Relaxed structures from a DFT study of N2O adsorbed on hydroxylated monoclinic ZrO2(-111), with 4.5 bridging OH per nm²

They can include metastable forms and reference structures, such as a clean host or a free molecule. Learned potentials proposed many of the starting structures, and made any amorphous part.

A slab (H12N2O79Zr36), relaxed in r2SCAN+rVV10 with the first 45 atoms held:
129
Lattice="11.9703 0 0 -4.9808 11.1149 0 0 0 27" pbc="T T F"
H 0.136 2.003 5.001
H 6.455 5.707 5.001
H 0.808 9.414 5
H 7.439 2.711 5.131
H 1.79 6.416 5.131
H -3.862 10.115 5.135
O -0.314 2.757 5.399
O 6.005 6.461 5.4
O 0.357 10.167 5.4
O 7.946 3.331 5.665
O 2.297 7.037 5.664
O -3.355 10.739 5.665
O 10.665 0.424 6.316
O 5.014 4.129 6.315
O -0.636 7.834 6.316
O 4.149 0.677 6.63
O 8.146 0.699 6.563
Zr 9.684 2.355 6.648
O -1.501 4.382 6.631
O 2.496 4.404 6.561
Zr 4.033 6.059 6.648
O -3.155 8.109 6.562
O 4.819 8.087 6.63
Zr -1.617 9.764 6.647
Zr 3.741 2.632 7.046
Zr -1.91 6.337 7.046
Zr 4.411 10.042 7.046
Zr 6.226 0.108 7.101
Zr 0.575 3.813 7.1
Zr 6.894 7.518 7.101
O 1.75 2.014 7.175
O 8.07 5.719 7.178
O 2.42 9.424 7.178
Zr 0.501 0.4 7.405
Zr 6.821 4.106 7.405
Zr 1.17 7.811 7.405
O 5.89 2.14 7.743
O 0.24 5.845 7.743
O 6.559 9.55 7.743
O -0.659 2.231 8.026
O 5.661 5.936 8.027
O 0.011 9.641 8.027
O 8.57 3.07 8.241
O 2.919 6.775 8.241
O -2.731 10.48 8.24
O 3.798 3.014 8.987
O -1.854 6.72 8.991
O 4.468 10.423 8.988
O 6.686 0.196 9.317
O 1.033 3.902 9.318
O 7.358 7.606 9.321
O 0.242 0.314 9.546
O 6.563 4.021 9.546
O 0.911 7.726 9.546
Zr 5.563 2.03 9.844
Zr 6.233 9.439 9.844
Zr -0.094 5.74 9.852
O 4.246 0.465 10.007
O -1.406 4.169 10.012
O 4.917 7.873 10.008
Zr -0.283 2.341 10.168
Zr 6.039 6.047 10.17
Zr 0.387 9.75 10.168
Zr 8.619 3.556 10.263
Zr 2.97 7.261 10.26
Zr -2.681 10.968 10.259
O 9.742 1.725 10.418
O 4.094 5.431 10.419
O -1.557 9.138 10.422
Zr 8.425 0.159 10.584
Zr 2.774 3.865 10.582
Zr -2.868 7.567 10.595
O 1.777 1.877 10.88
O 8.097 5.581 10.889
O 2.447 9.285 10.882
O 7.301 1.993 11.112
O 1.654 5.701 11.108
O -3.996 9.404 11.114
O 4.541 2.881 11.441
O 5.207 10.287 11.44
O -1.111 6.587 11.454
O -0.226 2.833 12.194
O 6.094 6.543 12.197
O 0.449 10.257 12.192
O 8.993 3.655 12.394
O 3.349 7.367 12.392
O -2.304 11.081 12.392
O 8.096 0.047 12.69
O 2.447 3.755 12.685
O -3.203 7.461 12.705
Zr 1.526 1.784 13.02
Zr 7.848 5.484 13.024
Zr 2.199 9.188 13.017
O 0.267 0.18 13.243
O 0.938 7.59 13.235
Zr 7.768 2.084 13.328
O 6.59 3.883 13.262
Zr 2.109 5.79 13.32
Zr -3.538 9.502 13.323
Zr 4.601 3.265 13.378
Zr -1.049 6.969 13.412
Zr 5.27 10.67 13.378
O 9.84 1.513 13.795
Zr -1.349 3.541 13.784
O 0.194 5.186 13.846
O 4.187 5.223 13.798
Zr 4.967 7.244 13.786
O -1.462 8.946 13.79
Zr -0.68 10.965 13.772
O 5.843 1.49 13.868
O 6.514 8.907 13.874
O 3.324 1.769 14.115
O -2.329 5.456 14.112
O 3.993 9.171 14.117
O 0.393 2.56 14.763
O 6.712 6.272 14.766
O 1.056 9.959 14.768
O 8.652 3.133 15.032
O 2.986 6.845 15.027
O -2.663 10.555 15.03
H 0.904 3.184 15.29
H 7.218 6.919 15.269
H 1.565 10.593 15.284
H 1.865 0.188 15.436
H 8.199 3.886 15.429
H 2.533 7.602 15.415
O -0.572 7.22 15.955
N -0.693 8.24 16.556
N -0.802 9.184 17.147

A slab (H12N2O79Zr36), relaxed in r2SCAN+rVV10 with the first 45 atoms held:
129
Lattice="11.9703 0 0 -4.9808 11.1149 0 0 0 27" pbc="T T F"
H 0.136 2.003 5.001
H 6.455 5.707 5.001
H 0.808 9.414 5
H 7.439 2.711 5.131
H 1.79 6.416 5.131
H -3.862 10.115 5.135
O -0.314 2.757 5.399
O 6.005 6.461 5.4
O 0.357 10.167 5.4
O 7.946 3.331 5.665
O 2.297 7.037 5.664
O -3.355 10.739 5.665
O 10.665 0.424 6.316
O 5.014 4.129 6.315
O -0.636 7.834 6.316
O 4.149 0.677 6.63
O 8.146 0.699 6.563
Zr 9.684 2.355 6.648
O -1.501 4.382 6.631
O 2.496 4.404 6.561
Zr 4.033 6.059 6.648
O -3.155 8.109 6.562
O 4.819 8.087 6.63
Zr -1.617 9.764 6.647
Zr 3.741 2.632 7.046
Zr -1.91 6.337 7.046
Zr 4.411 10.042 7.046
Zr 6.226 0.108 7.101
Zr 0.575 3.813 7.1
Zr 6.894 7.518 7.101
O 1.75 2.014 7.175
O 8.07 5.719 7.178
O 2.42 9.424 7.178
Zr 0.501 0.4 7.405
Zr 6.821 4.106 7.405
Zr 1.17 7.811 7.405
O 5.89 2.14 7.743
O 0.24 5.845 7.743
O 6.559 9.55 7.743
O -0.659 2.231 8.026
O 5.661 5.936 8.027
O 0.011 9.641 8.027
O 8.57 3.07 8.241
O 2.919 6.775 8.241
O -2.731 10.48 8.24
O 3.798 3.014 8.987
O -1.854 6.719 8.991
O 4.467 10.42 8.989
O 6.686 0.195 9.316
O 1.033 3.903 9.318
O 7.359 7.607 9.322
O 0.241 0.313 9.545
O 6.562 4.019 9.546
O 0.911 7.725 9.546
Zr 5.562 2.03 9.844
Zr 6.233 9.439 9.845
Zr -0.094 5.739 9.852
O 4.245 0.465 10.006
O -1.406 4.168 10.014
O 4.917 7.873 10.011
Zr -0.284 2.341 10.167
Zr 6.039 6.046 10.171
Zr 0.387 9.749 10.167
Zr 8.618 3.554 10.262
Zr 2.97 7.26 10.26
Zr -2.681 10.969 10.258
O 9.741 1.724 10.416
O 4.093 5.43 10.419
O -1.558 9.139 10.42
Zr 8.425 0.158 10.585
Zr 2.773 3.865 10.582
Zr -2.867 7.565 10.598
O 1.773 1.879 10.878
O 8.097 5.578 10.887
O 2.449 9.283 10.882
O 7.3 1.991 11.112
O 1.653 5.701 11.11
O -3.995 9.405 11.118
O 4.538 2.878 11.441
O 5.214 10.292 11.443
O -1.111 6.585 11.455
O -0.231 2.826 12.195
O 6.09 6.536 12.197
O 0.459 10.262 12.186
O 8.991 3.652 12.394
O 3.347 7.367 12.394
O -2.314 11.092 12.391
O 8.097 0.046 12.691
O 2.445 3.754 12.685
O -3.215 7.451 12.705
Zr 1.521 1.787 13.021
Zr 7.845 5.48 13.024
Zr 2.197 9.188 13.018
O 0.273 0.177 13.278
Zr 7.766 2.081 13.328
O 6.585 3.878 13.261
Zr 2.111 5.79 13.322
O 0.939 7.589 13.252
Zr -3.533 9.497 13.317
Zr 4.597 3.262 13.379
Zr -1.05 6.964 13.414
Zr 5.271 10.667 13.382
O -1.46 8.952 13.714
O 9.838 1.511 13.797
Zr -1.352 3.537 13.786
O 0.196 5.183 13.844
O 4.185 5.219 13.799
Zr 4.969 7.244 13.787
Zr -0.68 10.967 13.763
O 5.84 1.487 13.866
O 6.512 8.899 13.87
O 3.318 1.768 14.12
O -2.331 5.451 14.112
O 3.99 9.172 14.12
O 0.39 2.567 14.766
O 6.709 6.265 14.767
O 1.04 9.956 14.772
O 8.645 3.131 15.033
O 2.996 6.845 15.032
O -2.616 10.517 15.043
H 0.9 3.202 15.28
H 7.22 6.907 15.272
H 1.543 10.594 15.29
H 8.191 3.884 15.428
H 2.553 7.611 15.413
H 1.918 0.15 15.456
N -0.652 7.444 15.982
N -0.524 8.32 16.678
O -0.39 9.217 17.416

A slab (H12N2O79Zr36), relaxed in r2SCAN+rVV10 with the first 45 atoms held:
129
Lattice="11.9703 0 0 -4.9808 11.1149 0 0 0 27" pbc="T T F"
H 0.136 2.003 5.001
H 6.455 5.707 5.001
H 0.808 9.414 5
H 7.439 2.711 5.131
H 1.79 6.416 5.131
H -3.862 10.115 5.135
O -0.314 2.757 5.399
O 6.005 6.461 5.4
O 0.357 10.167 5.4
O 7.946 3.331 5.665
O 2.297 7.037 5.664
O -3.355 10.739 5.665
O 10.665 0.424 6.316
O 5.014 4.129 6.315
O -0.636 7.834 6.316
O 4.149 0.677 6.63
O 8.146 0.699 6.563
Zr 9.684 2.355 6.648
O -1.501 4.382 6.631
O 2.496 4.404 6.561
Zr 4.033 6.059 6.648
O -3.155 8.109 6.562
O 4.819 8.087 6.63
Zr -1.617 9.764 6.647
Zr 3.741 2.632 7.046
Zr -1.91 6.337 7.046
Zr 4.411 10.042 7.046
Zr 6.226 0.108 7.101
Zr 0.575 3.813 7.1
Zr 6.894 7.518 7.101
O 1.75 2.014 7.175
O 8.07 5.719 7.178
O 2.42 9.424 7.178
Zr 0.501 0.4 7.405
Zr 6.821 4.106 7.405
Zr 1.17 7.811 7.405
O 5.89 2.14 7.743
O 0.24 5.845 7.743
O 6.559 9.55 7.743
O -0.659 2.231 8.026
O 5.661 5.936 8.027
O 0.011 9.641 8.027
O 8.57 3.07 8.241
O 2.919 6.775 8.241
O -2.731 10.48 8.24
O 3.799 3.015 8.987
O -1.854 6.718 8.989
O 4.467 10.423 8.988
O 6.686 0.196 9.318
O 1.034 3.902 9.317
O 7.356 7.605 9.319
O 0.241 0.315 9.546
O 6.562 4.02 9.546
O 0.911 7.726 9.546
Zr 5.563 2.03 9.844
Zr -0.091 5.737 9.846
Zr 6.232 9.44 9.844
O 4.246 0.465 10.006
O -1.405 4.168 10.013
O 4.916 7.873 10.009
Zr -0.284 2.341 10.171
Zr 6.037 6.045 10.171
Zr 0.386 9.751 10.17
Zr 8.62 3.556 10.264
Zr 2.969 7.262 10.261
Zr -2.681 10.969 10.26
O 9.742 1.725 10.421
O 4.093 5.431 10.421
O -1.558 9.137 10.42
Zr 8.425 0.158 10.585
Zr 2.774 3.864 10.581
Zr -2.873 7.568 10.589
O 1.775 1.879 10.879
O 8.097 5.579 10.887
O 2.447 9.285 10.884
O 7.302 1.994 11.112
O 1.652 5.7 11.108
O -3.997 9.404 11.112
O 4.54 2.88 11.439
O -1.112 6.587 11.445
O 5.208 10.287 11.441
O -0.228 2.833 12.201
O 6.093 6.543 12.198
O 0.449 10.256 12.192
O 8.999 3.659 12.399
O 3.347 7.365 12.395
O -2.304 11.082 12.39
O 8.098 0.049 12.69
O 2.449 3.754 12.685
O -3.208 7.457 12.696
Zr 1.53 1.781 13.021
Zr 7.85 5.484 13.025
Zr 2.197 9.191 13.022
O 0.268 0.176 13.242
O 0.936 7.589 13.241
Zr 7.765 2.085 13.327
O 6.588 3.886 13.252
Zr 2.112 5.788 13.32
Zr -3.537 9.5 13.321
Zr 4.601 3.263 13.377
Zr -1.05 6.979 13.388
Zr 5.271 10.668 13.379
O 9.838 1.512 13.803
Zr -1.348 3.532 13.798
O 4.187 5.223 13.804
Zr 4.968 7.243 13.786
O -1.463 8.943 13.764
Zr -0.68 10.957 13.782
O 5.844 1.497 13.868
O 0.197 5.192 13.86
O 6.514 8.903 13.873
O 3.326 1.767 14.118
O -2.323 5.464 14.12
O 3.993 9.169 14.116
O 0.398 2.54 14.757
O 6.716 6.271 14.767
O 1.06 9.971 14.759
O 8.638 3.135 15.032
O 2.971 6.84 15.033
O -2.652 10.55 15.025
H 0.892 3.134 15.332
H 7.22 6.926 15.262
H 1.569 10.591 15.293
H 1.876 0.184 15.428
H 8.179 3.884 15.429
H 2.51 7.595 15.419
N -0.668 6.921 16.25
N -0.725 5.82 16.481
O -0.788 4.666 16.699

A slab (H12N2O79Zr36), relaxed in r2SCAN+rVV10 with the first 45 atoms held:
129
Lattice="11.9703 0 0 -4.9808 11.1149 0 0 0 27" pbc="T T F"
H 0.136 2.003 5.001
H 6.455 5.707 5.001
H 0.808 9.414 5
H 7.439 2.711 5.131
H 1.79 6.416 5.131
H -3.862 10.115 5.135
O -0.314 2.757 5.399
O 6.005 6.461 5.4
O 0.357 10.167 5.4
O 7.946 3.331 5.665
O 2.297 7.037 5.664
O -3.355 10.739 5.665
O 10.665 0.424 6.316
O 5.014 4.129 6.315
O -0.636 7.834 6.316
O 4.149 0.677 6.63
O 8.146 0.699 6.563
Zr 9.684 2.355 6.648
O -1.501 4.382 6.631
O 2.496 4.404 6.561
Zr 4.033 6.059 6.648
O -3.155 8.109 6.562
O 4.819 8.087 6.63
Zr -1.617 9.764 6.647
Zr 3.741 2.632 7.046
Zr -1.91 6.337 7.046
Zr 4.411 10.042 7.046
Zr 6.226 0.108 7.101
Zr 0.575 3.813 7.1
Zr 6.894 7.518 7.101
O 1.75 2.014 7.175
O 8.07 5.719 7.178
O 2.42 9.424 7.178
Zr 0.501 0.4 7.405
Zr 6.821 4.106 7.405
Zr 1.17 7.811 7.405
O 5.89 2.14 7.743
O 0.24 5.845 7.743
O 6.559 9.55 7.743
O -0.659 2.231 8.026
O 5.661 5.936 8.027
O 0.011 9.641 8.027
O 8.57 3.07 8.241
O 2.919 6.775 8.241
O -2.731 10.48 8.24
O 3.799 3.015 8.987
O -1.854 6.72 8.989
O 4.468 10.423 8.988
O 6.687 0.196 9.317
O 1.033 3.902 9.316
O 7.357 7.606 9.32
O 0.241 0.314 9.546
O 6.562 4.021 9.546
O 0.91 7.726 9.546
Zr 5.563 2.031 9.844
Zr -0.093 5.739 9.849
Zr 6.233 9.439 9.844
O 4.246 0.465 10.005
O -1.406 4.168 10.01
O 4.917 7.873 10.009
Zr -0.283 2.341 10.168
Zr 6.038 6.046 10.171
Zr 0.387 9.751 10.169
Zr 8.619 3.557 10.262
Zr 2.969 7.262 10.26
Zr -2.681 10.969 10.26
O 9.742 1.725 10.421
O 4.093 5.431 10.421
O -1.558 9.137 10.422
Zr 8.425 0.159 10.585
Zr 2.774 3.865 10.581
Zr -2.87 7.567 10.592
O 1.775 1.879 10.879
O 8.096 5.58 10.889
O 2.448 9.285 10.882
O 7.302 1.995 11.112
O 1.653 5.7 11.107
O -3.996 9.404 11.114
O 4.54 2.88 11.441
O -1.115 6.581 11.449
O 5.208 10.287 11.441
O -0.225 2.837 12.196
O 6.093 6.543 12.198
O 0.451 10.261 12.19
O 8.996 3.659 12.396
O 3.349 7.366 12.394
O -2.305 11.086 12.39
O 8.097 0.049 12.69
O 2.449 3.756 12.685
O -3.207 7.457 12.702
Zr 1.529 1.784 13.021
Zr 7.85 5.485 13.027
Zr 2.196 9.191 13.02
O 0.268 0.179 13.245
O 0.934 7.59 13.225
Zr 7.764 2.085 13.326
O 6.588 3.886 13.256
Zr 2.11 5.79 13.317
Zr -3.536 9.502 13.32
Zr 4.6 3.266 13.378
Zr -1.052 6.981 13.399
Zr 5.271 10.668 13.378
O 9.839 1.514 13.796
Zr -1.349 3.533 13.784
O 4.185 5.225 13.807
Zr 4.968 7.244 13.785
O -1.462 8.949 13.757
Zr -0.679 10.96 13.779
O 5.843 1.497 13.869
O 0.199 5.193 13.867
O 6.513 8.905 13.872
O 3.325 1.77 14.118
O -2.322 5.458 14.124
O 3.993 9.17 14.116
O 0.391 2.55 14.76
O 6.714 6.272 14.768
O 1.058 9.969 14.759
O 8.643 3.133 15.032
O 2.961 6.846 15.031
O -2.65 10.549 15.027
H 0.893 3.149 15.323
H 7.22 6.924 15.265
H 1.568 10.589 15.29
H 1.878 0.183 15.431
H 8.184 3.883 15.428
H 2.506 7.606 15.411
O -0.66 7.093 15.989
N -0.59 6.02 16.489
N -0.526 5.007 16.964
